Relaxed surfaces of Se7S2 (C2)

Miller indices refer to the conventional cell with roughly a = 7.5 Å, b = 4.3 Å, c = 14.7 Å, beta = 89.8°. A slab's termination, or an adsorbate's site, needn't be the most stable one. Unless it was free, the lattice is the bulk crystal's, which may come from another functional.

A (100) slab (6 S and 21 Se atoms), relaxed in r2SCAN+rVV10:
27
Lattice="4.2978 0 0 0 14.6809 0 0 0 23.1344" pbc="T T F"
Se 0.462 1.749 6.96
S 0.402 6.669 6.986
Se 0.455 11.421 6.956
Se 3.326 5.073 7.729
Se 3.339 0.055 7.791
Se 3.346 9.709 7.776
S 0.459 8.099 8.466
Se 0.481 3.417 8.645
Se 0.503 13.058 8.67
Se 2.644 1.727 10.709
Se 2.642 11.374 10.729
S 2.607 6.67 10.832
Se 1.177 0.048 11.567
Se 1.187 5.086 11.552
Se 1.187 9.691 11.582
S 2.607 8.106 12.302
Se 2.642 3.402 12.405
Se 2.644 13.05 12.426
Se 0.503 1.719 14.465
Se 0.481 11.36 14.49
S 0.459 6.677 14.668
Se 3.339 0.041 15.344
Se 3.346 5.068 15.358
Se 3.326 9.703 15.405
S 0.402 8.108 16.148
Se 0.455 3.355 16.178
Se 0.462 13.027 16.175

A (110) slab (6 S and 21 Se atoms), relaxed in r2SCAN+rVV10 with the first 9 atoms held:
27
Lattice="4.3251 0 0 0.0543 14.6808 0 0 0 23.0699" pbc="T T F"
Se 1.744 1.696 10.68
Se 1.805 11.355 10.697
S 1.854 6.646 10.779
Se 3.221 3.371 11.525
S 3.134 8.081 11.509
Se 3.285 13.03 11.538
Se 1.756 0.025 12.385
Se 1.758 5.057 12.365
Se 1.818 9.675 12.39
Se 3.976 1.649 6.952
S 4.084 6.592 6.976
Se 4.013 11.315 6.974
S 0.988 8.054 7.691
Se 1.074 3.35 7.779
Se 1.125 13.007 7.793
Se 3.936 5.044 8.596
Se 3.999 9.635 8.63
Se 3.923 0.007 8.656
Se 3.89 1.72 14.405
Se 3.963 11.379 14.431
S 4.022 6.688 14.549
Se 1.03 3.392 15.289
S 0.962 8.124 15.327
Se 1.103 13.06 15.298
Se 3.946 0.074 16.111
Se 3.92 5.093 16.103
Se 4.015 9.747 16.155

A (201) slab (12 S and 42 Se atoms), relaxed in r2SCAN+rVV10 with the first 24 atoms held:
54
Lattice="8.5956 0 0 -2.1489 15.1686 0 0 0 24.7984" pbc="T T F"
Se 1.167 0.944 10.583
Se 5.465 0.944 10.583
Se 2.635 4.397 10.56
Se 6.933 4.397 10.56
Se 0.486 12.66 10.605
Se 4.784 12.66 10.605
Se 0.489 14.708 11.833
Se 4.786 14.708 11.833
S 0.448 8.121 11.866
S 4.746 8.121 11.866
Se -0.973 11.244 11.852
Se 3.325 11.244 11.852
Se 3.325 6.757 12.946
Se 7.622 6.757 12.946
S 0.448 9.88 12.932
S 4.746 9.88 12.932
Se 0.489 3.294 12.965
Se 4.786 3.294 12.965
Se 3.316 1.889 14.216
Se 7.614 1.889 14.216
Se 0.486 5.342 14.193
Se 4.784 5.342 14.193
Se -1.662 13.604 14.238
Se 2.635 13.604 14.238
Se 2.281 11.66 6.702
Se 4.53 14.557 6.936
Se 6.847 11.733 6.976
Se 2.591 13.721 7.891
S 2.534 7.106 8.112
Se 5.396 10.25 8.114
Se 6.463 13.774 8.062
S 6.849 7.17 8.2
Se 1.193 10.259 8.221
S 2.663 8.856 9.183
Se 2.597 2.364 9.339
Se 6.884 2.365 9.326
Se 1.171 5.774 9.276
Se 5.472 5.77 9.269
S 6.788 8.927 9.263
Se 0.447 0.467 15.461
Se 4.736 0.47 15.471
S 6.786 9.075 15.535
Se 1.176 12.227 15.525
Se 5.468 12.231 15.526
S 2.662 9.144 15.613
Se 1.192 7.742 16.576
S 6.845 10.832 16.597
Se 6.463 4.227 16.737
Se 5.395 7.751 16.684
S 2.539 10.893 16.686
Se 2.591 4.28 16.91
Se 6.846 6.269 17.823
Se 4.531 3.446 17.864
Se 2.279 6.342 18.097

A (11-1) slab (12 S and 42 Se atoms), relaxed in r2SCAN+rVV10 with the first 24 atoms held:
54
Lattice="8.6502 0 0 2.1896 15.1395 0 0 0 24.7575" pbc="T T F"
Se 3.879 0.009 10.567
Se 8.204 0.009 10.567
Se 1.764 8.231 10.573
Se 6.089 8.231 10.573
Se 3.23 11.693 10.574
Se 7.555 11.693 10.574
Se 1.031 1.424 11.798
Se 5.356 1.424 11.798
Se 6.081 13.109 11.808
Se 10.406 13.109 11.808
S 3.99 4.781 11.883
S 8.315 4.781 11.883
S 0.944 5.992 12.943
S 5.269 5.992 12.943
Se 3.893 2.851 13.028
Se 8.218 2.851 13.028
Se 3.941 9.365 12.963
Se 8.266 9.365 12.963
Se 3.954 7.32 14.19
Se 8.279 7.32 14.19
Se 5.42 10.782 14.191
Se 9.745 10.782 14.191
Se 3.933 14.237 14.184
Se 8.258 14.237 14.184
Se 2.049 0.995 6.7
Se 2.035 13.222 6.931
Se 6.166 0.914 6.975
Se 3.968 14.066 7.89
Se 8.742 14.006 8.043
Se 7.601 2.399 8.136
Se 3.209 2.374 8.186
S 1.862 5.716 8.193
S 6.183 5.677 8.248
S 3.084 6.941 9.277
S 7.411 6.94 9.279
Se 1.704 3.807 9.358
Se 6.138 3.764 9.414
Se 1.791 10.263 9.35
Se 6.109 10.259 9.361
Se 3.222 0.49 15.44
Se 3.992 12.214 15.422
Se 8.328 12.216 15.434
Se 7.538 0.485 15.455
S 6.304 3.888 15.537
S 1.787 3.823 15.601
Se 6.096 1.958 16.627
S 3.163 5.035 16.557
Se 1.801 1.898 16.713
S 7.548 5.027 16.716
Se 6.655 8.478 16.756
Se 1.889 8.418 16.889
Se 6.249 6.444 17.841
Se 8.606 9.241 17.866
Se 2.244 6.353 18.062
